Relaxed crystal structures

LiH3F4 (R3), relaxed in r2SCAN:
{"group": "R3", "cell": {"a": 6.292, "c": 10.004}, "sites": [["Li", "3a", 0, 0, 0.206], ["F", "3a", 0, 0, 0.0158], ["F", "9b", 0.3224, 0.3789, -0.0787], ["H", "9b", 0.1939, 0.2273, -0.0385]]}

HF (Cmc21), relaxed in PBE0:
{"group": "Cmc2_1", "cell": {"a": 3.932, "b": 5.488, "c": 4.163}, "sites": [["F", "4a", 0, 0.1163, 0], ["H", "4a", 0, 0.0265, 0.1989]]}

Be(OH)F (Cc), relaxed in r2SCAN:
{"group": "Cc", "cell": {"a": 6.512, "b": 6.096, "c": 4.776, "beta": 132.48}, "sites": [["Be", "4a", 0, 0.8809, 0], ["O", "4a", 0.9539, 0.8946, 0.2904], ["F", "4a", 0.3058, 0.8088, 0.2078], ["H", "4a", 0.7978, 0.8044, 0.2051]]}

NaH3F4 (R32), relaxed in r2SCAN:
{"group": "R32", "cell": {"a": 5.955, "c": 8.577}, "sites": [["Na", "3a", 0, 0, 0], ["H", "9e", 0.2294, 0, 0.5], ["F", "3b", 0, 0, 0.5], ["F", "9e", 0.3971, 0, 0.5]]}

KH3F4 (R3), relaxed in r2SCAN:
{"group": "R3", "cell": {"a": 6.619, "c": 9.708}, "sites": [["K", "3a", 0, 0, 0], ["F", "3a", 0, 0, 0.5113], ["F", "9b", 0.3588, 0.0017, 0.5008], ["H", "9b", 0.2088, 0.0017, 0.5052]]}

Zn(OH)F (Cc), relaxed in r2SCAN:
{"group": "Cc", "cell": {"a": 7.674, "b": 6.452, "c": 5.504, "beta": 130.52}, "sites": [["Zn", "4a", 0, 0.8854, 0], ["O", "4a", 0.9902, 0.8479, 0.334], ["F", "4a", 0.2935, 0.7954, 0.1361], ["H", "4a", 0.8622, 0.7639, 0.2725]]}

Be(OH)F (C2), relaxed in r2SCAN:
{"group": "C2", "cell": {"a": 6.612, "b": 7.055, "c": 4.443, "beta": 134.62}, "sites": [["Be", "2a", 0, 0, 0], ["Be", "2b", 0, 0.7346, 0.5], ["O", "4c", 0.2425, 0.1187, 0.0877], ["F", "4c", 0.1364, 0.8676, 0.394], ["H", "4c", 0.2712, 0.0761, 0.9144]]}

Be(OH)F (Cc), relaxed in PBEsol:
{"group": "Cc", "cell": {"a": 6.552, "b": 6.018, "c": 4.806, "beta": 132.91}, "sites": [["Be", "4a", 0, 0.8821, 0], ["O", "4a", 0.9564, 0.8895, 0.2926], ["F", "4a", 0.3051, 0.8093, 0.2058], ["H", "4a", 0.7924, 0.7997, 0.1912]]}

(H3O)MgF3 (R3), relaxed in PBEsol:
{"group": "R3", "cell": {"a": 5.513, "c": 7.322}, "sites": [["Mg", "3a", 0, 0, 0], ["O", "3a", 0, 0, 0.5137], ["F", "9b", 0.4523, 0.0021, 0.5021], ["H", "9b", 0.1851, 0.0006, 0.4995]]}
